Relaxed structures from a DFT study of a Ga vacancy near the interface of Al2O3 on GaN(0001)

They can include metastable forms and reference structures, such as a clean host or a free molecule. Learned potentials proposed many of the starting structures, and made any amorphous part.

A periodic cell (Al52Ga74H4N75O79, charge +3), relaxed in r2SCAN:
284
Lattice="11.4785 0 0 -0.4415 11.47 0 -0.3313 -0.3754 23.6772" pbc="T T T"
N 2.503 3.98 0.05
N 7.865 5.467 0.04
N 0.781 10.071 0.047
N 8.73 2.433 0.108
N 10.939 4.765 0.109
N 0.317 1.662 0.188
N 4.739 6.242 0.236
N 1.654 7.047 0.246
N 6.956 8.537 0.165
N 3.898 9.362 0.193
N 6.532 0.135 0.252
N 10.018 7.822 0.318
N 9.137 10.861 0.304
Ga 5.151 1.446 0.65
Ga 2.137 2.169 0.667
Ga 7.353 3.709 0.66
Ga 4.285 4.39 0.673
Ga 6.602 6.732 0.727
Ga 2.524 10.62 0.726
Ga 8.294 0.714 0.848
Ga 10.461 2.992 0.752
Ga 1.204 5.217 0.767
Ga 9.576 5.98 0.798
Ga 3.433 7.59 0.752
Ga 0.314 8.348 0.828
Ga 5.666 9.795 0.839
Ga 10.947 11.315 0.793
Ga 8.661 9.067 0.914
N 5.178 1.403 2.662
N 2.094 2.177 2.66
N 10.493 2.955 2.716
N 7.393 3.698 2.66
N 4.288 4.425 2.703
N 1.22 5.246 2.728
N 9.609 5.996 2.745
N 6.538 6.741 2.737
N 2.525 10.604 2.71
N 10.928 11.346 2.748
N 8.281 0.667 2.784
N 3.417 7.551 2.76
N 0.337 8.314 2.777
N 5.65 9.803 2.809
Ga 4.754 6.228 2.882
N 8.663 9.046 2.874
Ga 6.511 0.158 3.345
Ga 3.42 0.923 3.316
Ga 0.331 1.674 3.337
Ga 5.66 3.171 3.285
Ga 2.513 3.947 3.317
Ga 3.854 9.358 3.343
Ga 8.724 2.463 3.365
Ga 10.927 4.731 3.376
Ga 7.854 5.447 3.406
Ga 1.643 7.019 3.359
Ga 10.038 7.771 3.384
Ga 0.777 10.098 3.392
Ga 9.156 10.853 3.403
Ga 6.91 8.477 3.458
N 6.535 0.158 5.309
N 3.425 0.953 5.293
N 0.332 1.673 5.307
N 8.745 2.43 5.33
N 5.675 3.19 5.264
N 2.534 3.985 5.294
N 10.973 4.74 5.339
N 7.905 5.448 5.282
N 1.664 7.031 5.325
N 10.047 7.785 5.347
N 3.854 9.396 5.312
N 0.771 10.096 5.348
N 9.155 10.828 5.361
N 6.874 8.433 5.544
Ga 5.202 1.404 5.943
Ga 7.447 3.769 5.921
Ga 9.57 5.989 5.932
Ga 11.367 -0.096 5.994
Ga 8.305 0.67 5.973
Ga 2.062 2.17 5.971
Ga 10.503 2.962 5.965
Ga 4.261 4.157 5.985
Ga 1.216 5.254 5.996
Ga 0.293 8.328 5.995
Ga 8.781 9.056 6.037
Ga 5.57 9.942 6.012
Ga 2.495 10.69 5.979
Ga 3.188 7.822 6.054
N 6.229 7.36 6.179
N 6.35 7.229 7.448
N 4.343 4.544 7.82
N -0.053 -0.072 7.947
N 8.305 0.673 7.925
N 5.18 1.489 7.883
N 2.114 2.23 7.924
N 10.537 2.966 7.934
N 7.43 3.742 7.889
N 9.64 6.045 7.907
N 3.404 7.621 7.902
N 0.356 8.327 7.942
N 5.616 9.965 7.923
N 2.535 10.656 7.92
N 1.242 5.283 7.954
N 8.823 9.127 7.958
Ga 4.755 6.339 8.39
Ga 5.67 3.246 8.522
Ga 7.035 8.795 8.523
Ga 6.523 0.274 8.592
Ga 3.429 0.959 8.598
Ga 0.367 1.687 8.644
Ga 8.78 2.431 8.554
Ga 2.568 3.998 8.562
Ga 10.953 4.745 8.59
Ga 8.07 5.346 8.639
Ga 1.652 7.069 8.619
Ga 10.091 7.801 8.629
Ga 3.865 9.429 8.586
Ga 0.794 10.104 8.636
Ga 9.236 10.922 8.618
N 4.843 6.355 10.299
N 5.651 3.274 10.42
N 7.011 8.694 10.417
N 6.502 0.281 10.521
N 3.414 0.943 10.537
N 8.762 2.472 10.48
N 2.634 4.006 10.495
N 7.842 5.551 10.507
N 3.87 9.4 10.49
N 9.238 10.911 10.549
N 0.368 1.656 10.624
N 10.9 4.76 10.552
N 1.725 7.046 10.567
N 10.097 7.767 10.559
N 0.816 10.035 10.585
Ga 4.413 4.593 11.049
Ga 1.248 5.234 11.032
Ga 7.407 3.716 11.074
Ga 6.541 6.903 11.055
Ga 3.525 7.602 11.071
Ga 8.805 9.132 11.12
Ga 5.648 9.952 11.08
Ga 8.3 0.691 11.209
Ga 5.151 1.542 11.191
Ga 2.145 2.234 11.216
Ga 10.499 2.942 11.168
Ga 2.545 10.633 11.234
Ga -0.045 -0.176 11.335
Ga 9.584 6.043 11.319
Ga 0.366 8.261 11.294
H 8.323 0.641 12.737
O 1.111 5.052 12.844
O 6.631 7.409 12.804
O 3.937 7.494 12.848
O 4.779 1.985 12.939
O 7.333 3.381 12.875
O 4.818 4.811 12.869
O 9.1 8.975 12.931
O 5.357 10.007 12.879
O 1.847 2.479 13.031
O 10.408 3.019 13.083
O 9.056 6.127 13.133
O -0.223 10.727 13.111
O 2.573 10.834 13.096
O 0.242 7.861 13.167
Al 5.617 3.336 13.75
Al 8.176 7.681 13.686
Al 0.521 3.613 13.811
Al 5.331 8.388 13.81
Al 8.74 2.907 13.905
Al 4.058 6.065 13.909
Al 0.859 6.397 13.967
Al 4.177 10.894 13.954
Al 10.591 9.221 14.105
Al 1.152 11.141 14.35
Al 2.869 2.41 14.506
O 2.466 6.212 14.744
O 8.669 1.332 14.754
O -0.262 5.231 14.838
O 6.985 8.628 14.844
Al 9.363 5.735 14.936
O 5.549 0.487 14.998
O 4.13 3.648 14.964
O 5.117 6.865 15.038
O 4.275 9.418 14.966
O 9.648 7.629 15.098
O 3.07 0.745 15.197
O 0.443 0.781 15.223
O 6.665 2.986 15.214
O 8.985 4.025 15.19
O 0.715 9.601 15.236
O 9.454 10.265 15.231
O 1.394 3.146 15.344
Al 10.166 0.524 15.4
Al 7.037 1.18 15.591
O 7.551 5.956 15.652
Al 7.968 9.655 15.944
Al 6.517 7.328 16.132
Al 7.46 4.234 16.282
Al 4.514 0.853 16.494
Al 2.462 6.527 16.488
Al -0.107 5.138 16.65
O 7.252 11.102 16.56
Al 0.648 2.028 16.652
Al 4.325 3.983 16.709
Al 4.099 9.181 16.661
O 10.334 1.544 16.829
O 0.753 6.645 16.79
O 2.64 8.232 16.851
Al 0.968 9.001 16.884
O 9.759 5.835 16.969
Al 9.606 7.617 17.036
O 7.963 8.283 17.084
O 6.152 1.457 17.202
O 3.806 2.382 17.25
O 5.906 4.545 17.34
O 3.192 5.216 17.411
O 5.339 8.059 17.35
O 10.745 8.909 17.439
O 0.121 3.645 17.523
O 3.991 10.77 17.462
O 8.489 3.839 17.775
Al 9.49 2.448 18.048
Al 7.122 0.361 18.079
O 1.53 1.425 18.145
O 1.543 9.827 18.467
Al 9.05 5.367 18.709
O 8.475 1.165 18.77
Al 3.26 2.304 18.934
O 9.677 7.214 19.015
Al 5.065 7.674 19.059
Al 10.271 9.325 19.112
Al 1.534 -0.037 19.192
Al 5.875 4.634 19.162
O 5.9 10.786 19.259
O -0.633 11.04 19.289
Al 0.303 3.477 19.381
O 2.145 3.676 19.417
Al 2.913 5.331 19.379
O 4.635 6.007 19.418
O 1.637 6.639 19.44
O 8.683 10.12 19.393
Al 4.09 10.649 19.364
O 10.54 2.214 19.481
O 10.679 4.957 19.493
O 3.743 8.806 19.455
O 3.391 0.594 19.603
Al 9.86 0.504 19.691
O 4.805 3.264 19.651
O 7.506 5.202 19.708
Al 1.93 8.443 19.654
Al -0.225 6.674 19.846
Al 7.106 9.684 19.878
O 6.48 8.091 19.956
O 0.094 8.511 20.096
O 1.573 -0.3 21.136
O 6.72 2.058 21.341
O 0.51 3.598 21.313
O 3.023 5.158 21.329
O 3.979 10.619 21.338
O 9.329 0.622 21.428
Al 5.229 2.918 21.503
O 2.027 8.627 21.485
O 3.411 2.275 21.561
O 8.936 3.841 21.579
O 5.783 4.752 21.571
Al 7.582 5.113 21.628
O 10.773 6.322 21.588
Al 3.158 0.448 21.655
O 8.003 6.902 21.744
O 7.223 9.751 21.655
Al 2.22 3.628 21.804
O 4.822 7.62 21.786
O 10.015 9.252 21.774
Al 0.461 9.576 21.759
Al 8.335 2.115 21.89
Al 10.584 4.508 21.886
Al 6.621 8.058 21.88
Al 4.468 5.879 22.006
Al 3.659 8.996 21.991
Al 8.752 10.465 22.148
Al 9.606 7.521 22.16
H -0.044 1.262 22.843
H 6.24 -0.289 22.907
H 1.303 6.704 22.901
N 3.08 0.494 23.649
N 5.264 2.824 23.652

A periodic cell (Al52Ga74H4N75O79, charge +3), relaxed in r2SCAN:
284
Lattice="11.4785 0 0 -0.4415 11.47 0 -0.3313 -0.3754 23.6772" pbc="T T T"
N 5.596 3.233 0.02
N 0.794 10.077 0.048
N 8.747 2.44 0.117
N 2.542 4.002 0.09
N 10.96 4.775 0.117
N 7.874 5.474 0.056
N 0.346 1.671 0.192
N 4.761 6.259 0.201
N 6.961 8.532 0.186
N 3.905 9.358 0.209
N 6.537 0.154 0.256
N 1.693 7.059 0.273
N 10.037 7.82 0.328
N 9.15 10.864 0.305
Ga 5.159 1.475 0.666
Ga 2.167 2.19 0.689
Ga 10.487 2.995 0.746
Ga 7.366 3.716 0.656
Ga 2.539 10.626 0.731
Ga 8.304 0.717 0.842
Ga 4.321 4.465 0.757
Ga 1.23 5.232 0.781
Ga 9.587 5.979 0.79
Ga 6.58 6.717 0.752
Ga 3.49 7.569 0.82
Ga 0.342 8.351 0.829
Ga 5.669 9.811 0.831
Ga 10.965 11.324 0.79
Ga 8.674 9.068 0.904
N 5.193 1.439 2.681
N 2.125 2.211 2.678
N 10.521 2.953 2.71
N 7.425 3.696 2.69
N 1.246 5.258 2.739
N 2.53 10.628 2.713
N 10.942 11.358 2.747
N 8.292 0.668 2.781
N 4.337 4.521 2.776
N 9.635 5.984 2.769
N 6.593 6.718 2.767
N 3.462 7.556 2.796
N 0.35 8.318 2.781
N 5.652 9.824 2.804
N 8.682 9.052 2.873
Ga 6.515 0.18 3.345
Ga 3.435 0.943 3.332
Ga 0.368 1.682 3.341
Ga 5.664 3.211 3.316
Ga 4.824 6.306 3.322
Ga 8.762 2.448 3.353
Ga 2.566 3.983 3.352
Ga 10.976 4.715 3.368
Ga 7.901 5.427 3.367
Ga 1.674 7.032 3.371
Ga 10.058 7.776 3.374
Ga 6.914 8.493 3.386
Ga 3.847 9.376 3.356
Ga 0.786 10.106 3.392
Ga 9.17 10.861 3.392
N 6.523 0.187 5.306
N 3.442 0.972 5.301
N 0.371 1.673 5.31
N 8.773 2.444 5.317
N 5.723 3.296 5.29
N 2.606 4.041 5.324
N 10.973 4.721 5.329
N 1.665 7.039 5.331
N 10.002 7.726 5.337
N 3.813 9.411 5.317
N 0.751 10.087 5.345
N 9.135 10.815 5.353
N 5.031 6.57 5.454
N 6.712 8.309 5.463
Ga 5.205 1.493 5.94
Ga 7.532 3.845 5.86
Ga 9.532 5.904 5.892
Ga 8.289 0.678 5.963
Ga 2.119 2.225 5.97
Ga 10.539 2.937 5.966
Ga 4.381 4.49 5.957
Ga 1.234 5.263 5.99
Ga 3.328 7.695 5.986
Ga 0.307 8.302 5.984
Ga 8.773 9.031 6.01
Ga 5.505 9.976 5.985
Ga 2.486 10.688 5.978
Ga 10.929 11.374 5.99
N 6.061 7.258 6.103
N 6.259 7.076 7.388
N 7.421 3.763 7.836
N -0.088 -0.089 7.94
N 8.284 0.669 7.907
N 5.172 1.484 7.879
N 2.093 2.219 7.925
N 10.526 2.952 7.926
N 4.314 4.527 7.86
N 9.595 6.021 7.864
N 3.372 7.622 7.895
N 0.317 8.319 7.929
N 8.754 9.088 7.918
N 5.585 9.936 7.893
N 2.507 10.658 7.918
N 1.22 5.275 7.951
Ga 4.669 6.312 8.434
Ga 8.762 2.43 8.53
Ga 5.646 3.252 8.496
Ga 6.966 8.737 8.472
Ga 6.503 0.256 8.571
Ga 3.415 0.956 8.59
Ga 0.355 1.669 8.639
Ga 2.559 3.981 8.554
Ga 10.937 4.733 8.574
Ga 8.035 5.343 8.644
Ga 1.63 7.069 8.599
Ga 10.057 7.782 8.596
Ga 3.821 9.407 8.568
Ga 0.77 10.094 8.624
Ga 9.198 10.898 8.592
N 4.811 6.343 10.327
N 5.644 3.264 10.403
N 6.977 8.66 10.374
N 6.487 0.258 10.497
N 3.398 0.938 10.532
N 8.742 2.462 10.456
N 2.611 3.992 10.497
N 10.876 4.752 10.536
N 7.82 5.539 10.505
N 10.069 7.75 10.528
N 3.845 9.39 10.479
N 9.211 10.887 10.522
N 0.349 1.642 10.621
N 1.699 7.039 10.554
N 0.795 10.025 10.574
Ga 1.229 5.225 11.017
Ga 7.388 3.701 11.069
Ga 4.392 4.57 11.051
Ga 6.513 6.885 11.056
Ga 3.494 7.598 11.077
Ga 8.773 9.108 11.091
Ga 5.624 9.931 11.06
Ga 8.281 0.676 11.183
Ga 5.144 1.531 11.17
Ga 2.128 2.225 11.222
Ga 10.479 2.932 11.153
Ga 2.526 10.628 11.224
Ga 9.564 6.031 11.311
Ga 0.341 8.25 11.274
Ga -0.512 11.279 11.318
H 8.319 0.638 12.712
O 1.091 5.048 12.831
O 6.618 7.411 12.795
O 4.801 1.963 12.922
O 7.327 3.38 12.871
O 4.801 4.798 12.871
O 3.915 7.49 12.852
O 9.084 8.964 12.904
O 5.348 9.994 12.864
O 1.834 2.477 13.043
O 10.39 3.017 13.068
O 9.04 6.122 13.123
O -0.239 10.721 13.094
O 2.564 10.838 13.089
O 0.226 7.858 13.153
Al 5.606 3.322 13.745
Al 8.164 7.677 13.676
Al 0.498 3.612 13.805
Al 5.316 8.38 13.807
Al 8.728 2.901 13.899
Al 4.04 6.057 13.909
Al 4.174 10.889 13.94
Al 0.843 6.393 13.954
Al 10.579 9.216 14.087
Al 1.14 11.15 14.329
Al 2.833 2.419 14.537
O 8.657 1.324 14.743
O 2.444 6.208 14.744
O -0.282 5.227 14.823
O 6.977 8.62 14.841
Al 9.347 5.73 14.928
O 5.537 0.479 14.996
O 4.117 3.638 14.965
O 5.107 6.858 15.031
O 4.265 9.415 14.961
O 9.646 7.623 15.085
O 0.421 0.788 15.196
O 3.047 0.752 15.204
O 6.657 2.981 15.212
O 8.985 4.013 15.19
O 0.709 9.619 15.227
O 9.443 10.25 15.213
Al 10.147 0.509 15.388
O 1.357 3.157 15.36
Al 7.028 1.172 15.588
O 7.541 5.944 15.636
Al 7.961 9.644 15.944
Al 6.511 7.317 16.125
Al 7.462 4.224 16.285
Al 4.506 0.846 16.492
Al 2.435 6.513 16.496
Al -0.134 5.088 16.635
O 7.255 11.097 16.559
Al 0.623 1.998 16.651
Al 4.335 3.983 16.709
Al 4.083 9.169 16.657
O 10.321 1.481 16.844
O 0.744 6.559 16.836
O 2.606 8.23 16.84
Al 0.974 9.072 16.887
O 9.743 5.825 16.96
Al 9.62 7.61 17.028
O 7.969 8.269 17.077
O 6.149 1.447 17.2
O 3.809 2.382 17.249
O 5.915 4.541 17.344
O 5.331 8.051 17.343
O 3.214 5.222 17.408
O 10.758 8.908 17.433
O 0.037 3.593 17.526
O 3.981 10.762 17.457
O 8.494 3.828 17.778
Al 9.523 2.452 18.049
Al 7.133 0.365 18.081
O 1.525 1.413 18.134
O 1.551 9.848 18.474
Al 9.058 5.361 18.705
O 8.48 1.176 18.778
Al 3.268 2.312 18.932
O 9.694 7.213 19.006
Al 5.071 7.676 19.058
Al 10.272 9.316 19.113
Al 1.532 -0.026 19.207
Al 5.883 4.637 19.167
O 5.902 10.791 19.258
O -0.632 11.032 19.302
Al 0.309 3.468 19.392
O 2.14 3.68 19.377
Al 2.919 5.328 19.376
O 4.644 6.009 19.425
O 1.654 6.642 19.45
O 3.745 8.809 19.439
O 8.683 10.116 19.395
Al 4.089 10.651 19.361
O 10.55 2.203 19.506
O 10.689 4.952 19.501
O 3.395 0.605 19.609
Al 9.859 0.5 19.694
O 4.808 3.267 19.655
O 7.519 5.203 19.709
Al 1.938 8.445 19.654
Al -0.208 6.672 19.838
Al 7.105 9.687 19.883
O 6.489 8.091 19.953
O 0.103 8.513 20.093
O 1.579 -0.288 21.146
O 0.538 3.603 21.328
O 3.035 5.149 21.321
O 3.979 10.618 21.34
O 9.325 0.62 21.433
O 6.72 2.07 21.374
Al 5.23 2.936 21.514
O 2.034 8.635 21.485
O 3.422 2.286 21.577
O 8.951 3.846 21.59
O 5.797 4.758 21.566
Al 7.594 5.116 21.627
O 10.786 6.325 21.587
Al 3.169 0.456 21.664
O 7.227 9.748 21.663
O 8.013 6.905 21.753
O 4.829 7.634 21.778
O 10.024 9.249 21.778
Al 0.47 9.581 21.76
Al 8.344 2.12 21.895
Al 2.241 3.639 21.855
Al 10.604 4.514 21.887
Al 6.625 8.057 21.888
Al 4.476 5.889 21.992
Al 3.661 8.998 22.01
Al 8.759 10.463 22.149
Al 9.62 7.519 22.164
H 0.001 1.269 22.847
H 6.235 -0.26 22.91
H 1.368 6.722 22.928
N 3.096 0.505 23.66

A periodic cell (Al52Ga74H4N75O79, charge +3), relaxed in r2SCAN:
284
Lattice="11.4785 0 0 -0.4415 11.47 0 -0.3313 -0.3754 23.6772" pbc="T T T"
N 5.573 3.229 0.023
N 0.778 10.084 0.047
N 8.705 2.456 0.137
N 2.496 3.996 0.071
N 10.913 4.785 0.128
N 7.825 5.497 0.089
N 0.306 1.681 0.191
N 4.712 6.25 0.176
N 6.938 8.534 0.192
N 3.893 9.354 0.214
N 6.516 0.149 0.275
N 1.657 7.056 0.255
N 10.013 7.828 0.328
N 9.125 10.879 0.311
Ga 5.138 1.472 0.672
Ga 2.134 2.183 0.676
Ga 7.326 3.738 0.679
Ga 4.275 4.453 0.735
Ga 2.528 10.621 0.735
Ga 10.449 3.004 0.758
Ga 1.192 5.232 0.773
Ga 9.544 5.999 0.805
Ga 6.5 6.731 0.76
Ga 3.454 7.559 0.806
Ga 0.322 8.356 0.82
Ga 10.945 11.329 0.788
Ga 8.276 0.729 0.86
Ga 8.655 9.078 0.902
Ga 5.653 9.805 0.852
N 5.18 1.426 2.688
N 2.086 2.178 2.664
N 10.476 2.967 2.725
N 7.377 3.765 2.749
N 4.259 4.467 2.726
N 1.185 5.254 2.731
N 2.537 10.609 2.716
N 10.931 11.362 2.744
N 8.268 0.701 2.803
N 9.561 6.024 2.804
N 6.421 6.755 2.78
N 3.4 7.545 2.767
N 0.335 8.332 2.765
N 5.659 9.81 2.837
N 8.679 9.072 2.864
Ga 3.416 0.927 3.328
Ga 0.33 1.688 3.343
Ga 5.612 3.208 3.316
Ga 2.491 3.95 3.332
Ga 7.78 5.553 3.326
Ga 6.499 0.17 3.372
Ga 8.708 2.498 3.374
Ga 10.908 4.739 3.365
Ga 4.658 6.229 3.397
Ga 1.628 7.028 3.368
Ga 10.059 7.812 3.378
Ga 6.938 8.478 3.401
Ga 3.849 9.337 3.357
Ga 0.787 10.113 3.385
Ga 9.158 10.889 3.384
N 6.523 0.134 5.334
N 3.43 0.921 5.297
N 0.328 1.699 5.311
N 8.696 2.539 5.343
N 5.617 3.286 5.289
N 2.501 3.969 5.297
N 10.898 4.75 5.331
N 1.652 7.018 5.323
N 10.112 7.831 5.34
N 3.889 9.272 5.317
N 0.797 10.114 5.338
N 9.167 10.894 5.346
N 7.688 5.889 5.503
N 7.038 8.193 5.509
Ga 4.262 4.605 5.825
Ga 5.172 1.457 5.943
Ga 3.464 7.44 5.865
Ga -0.068 -0.07 5.994
Ga 8.277 0.704 5.975
Ga 2.1 2.186 5.966
Ga 10.496 2.962 5.99
Ga 7.338 3.756 6
Ga 1.21 5.244 5.973
Ga 9.734 6.091 6.012
Ga 0.411 8.34 5.991
Ga 8.899 9.13 6.02
Ga 5.573 9.857 6.006
Ga 2.556 10.611 5.969
N 7.105 6.97 6.144
N 6.815 6.896 7.452
N 4.338 4.527 7.788
N 3.462 7.569 7.828
N -0.046 -0.088 7.943
N 8.311 0.678 7.915
N 5.191 1.463 7.878
N 2.117 2.198 7.921
N 10.536 2.956 7.94
N 7.43 3.75 7.904
N 1.237 5.26 7.938
N 9.668 6.04 7.92
N 0.384 8.323 7.934
N 8.83 9.114 7.926
N 5.649 9.89 7.904
N 2.56 10.625 7.908
Ga 5.639 3.239 8.494
Ga 2.575 3.968 8.528
Ga 7.939 5.486 8.533
Ga 4.641 6.254 8.476
Ga 7.041 8.718 8.483
Ga 3.872 9.362 8.537
Ga 6.529 0.234 8.565
Ga 3.439 0.931 8.585
Ga 0.374 1.674 8.644
Ga 8.768 2.448 8.56
Ga 10.949 4.731 8.604
Ga 1.686 7.051 8.571
Ga 10.123 7.804 8.626
Ga 0.818 10.096 8.628
Ga 9.235 10.924 8.606
N 4.841 6.332 10.34
N 5.654 3.262 10.399
N 7.018 8.659 10.383
N 6.509 0.251 10.491
N 3.421 0.928 10.526
N 8.761 2.461 10.478
N 2.632 3.988 10.478
N 7.839 5.555 10.458
N 1.734 7.033 10.536
N 10.104 7.761 10.546
N 3.875 9.375 10.456
N 9.239 10.898 10.532
N 0.369 1.644 10.623
N 10.901 4.748 10.553
N 0.824 10.026 10.577
Ga 7.411 3.727 11.041
Ga 1.254 5.222 11.016
Ga 4.407 4.553 11.062
Ga 6.554 6.881 11.059
Ga 3.518 7.597 11.078
Ga 8.806 9.118 11.101
Ga 5.651 9.924 11.051
Ga 8.296 0.677 11.194
Ga 5.167 1.525 11.164
Ga 2.151 2.219 11.213
Ga 10.498 2.93 11.165
Ga 2.559 10.619 11.217
Ga 9.569 6.029 11.288
Ga 0.378 8.248 11.276
Ga -0.482 11.282 11.323
H 8.31 0.612 12.722
O 1.119 5.049 12.832
O 6.626 7.41 12.798
O 4.812 1.962 12.913
O 7.336 3.393 12.853
O 4.809 4.798 12.874
O 3.925 7.49 12.853
O 9.098 8.973 12.914
O 5.353 9.992 12.854
O 1.851 2.478 13.032
O 10.405 3.015 13.077
O 9.05 6.128 13.113
O -0.223 10.723 13.1
O 2.577 10.829 13.084
O 0.249 7.859 13.152
Al 5.62 3.321 13.735
Al 8.174 7.681 13.674
Al 0.515 3.614 13.801
Al 5.327 8.383 13.804
Al 8.73 2.91 13.893
Al 4.052 6.059 13.91
Al 4.185 10.891 13.933
Al 0.859 6.394 13.954
Al 10.59 9.22 14.091
Al 1.151 11.143 14.337
Al 2.845 2.413 14.526
O 8.663 1.33 14.738
O 2.46 6.206 14.745
O -0.269 5.232 14.822
O 6.983 8.627 14.837
Al 9.357 5.734 14.917
O 5.544 0.482 14.991
O 4.127 3.629 14.962
O 5.114 6.863 15.034
O 4.278 9.42 14.958
O 9.649 7.626 15.084
O 3.058 0.746 15.194
O 0.434 0.783 15.208
O 6.669 2.983 15.2
O 8.986 4.024 15.183
O 0.712 9.607 15.229
O 9.45 10.26 15.216
O 1.372 3.153 15.349
Al 10.157 0.52 15.385
Al 7.034 1.176 15.582
O 7.547 5.953 15.641
Al 7.966 9.653 15.937
Al 6.516 7.327 16.126
Al 7.461 4.233 16.275
Al 4.508 0.849 16.486
Al 2.449 6.523 16.49
Al 0.63 2.017 16.65
Al -0.122 5.119 16.637
O 7.253 11.101 16.556
Al 4.325 3.979 16.705
Al 4.092 9.178 16.654
O 10.322 1.518 16.829
O 0.745 6.613 16.802
O 2.624 8.234 16.84
Al 0.967 9.03 16.883
O 9.75 5.833 16.962
Al 9.61 7.615 17.025
O 7.966 8.281 17.075
O 6.149 1.455 17.192
O 3.801 2.379 17.246
O 5.905 4.542 17.336
O 5.334 8.057 17.345
O 3.195 5.216 17.408
O 10.745 8.912 17.436
O 0.076 3.626 17.523
O 3.983 10.768 17.456
O 8.485 3.837 17.772
Al 9.497 2.45 18.044
Al 7.119 0.362 18.075
O 1.522 1.417 18.136
O 1.536 9.835 18.471
Al 9.045 5.368 18.702
O 8.469 1.171 18.771
Al 3.245 2.305 18.925
O 9.676 7.218 19.009
Al 5.061 7.679 19.059
Al 10.261 9.325 19.111
Al 1.523 -0.031 19.198
Al 5.867 4.636 19.159
O 5.892 10.793 19.259
O -0.645 11.042 19.297
Al 0.29 3.481 19.388
O 2.125 3.675 19.395
Al 2.901 5.327 19.374
O 4.628 6.011 19.422
O 1.63 6.644 19.441
O 3.734 8.81 19.441
O 8.674 10.122 19.411
Al 4.08 10.651 19.362
O 10.534 2.214 19.492
O 10.668 4.959 19.499
O 3.383 0.601 19.608
O 4.791 3.269 19.65
Al 9.847 0.509 19.7
O 7.501 5.206 19.705
Al 1.925 8.447 19.657
Al -0.231 6.678 19.845
Al 7.093 9.69 19.889
O 6.477 8.094 19.958
O 0.084 8.518 20.102
O 1.565 -0.289 21.141
O 0.502 3.61 21.327
O 3.009 5.152 21.309
O 3.967 10.618 21.344
O 9.307 0.635 21.44
O 6.695 2.062 21.37
Al 5.208 2.933 21.507
O 2.021 8.635 21.488
O 3.404 2.285 21.576
O 8.916 3.854 21.603
O 5.776 4.756 21.564
Al 7.566 5.125 21.623
O 10.761 6.328 21.59
Al 3.154 0.454 21.663
O 7.209 9.752 21.67
Al 2.212 3.638 21.835
O 7.991 6.906 21.758
O 4.813 7.634 21.776
O 10.004 9.258 21.788
Al 0.455 9.584 21.761
Al 8.311 2.126 21.911
Al 10.571 4.519 21.896
Al 6.605 8.061 21.895
Al 4.451 5.889 21.977
Al 3.648 8.999 22.015
Al 9.598 7.526 22.165
Al 8.739 10.473 22.154
H -0.052 1.285 22.846
H 6.219 -0.274 22.929
H 1.329 6.713 22.911
N 3.075 0.502 23.659
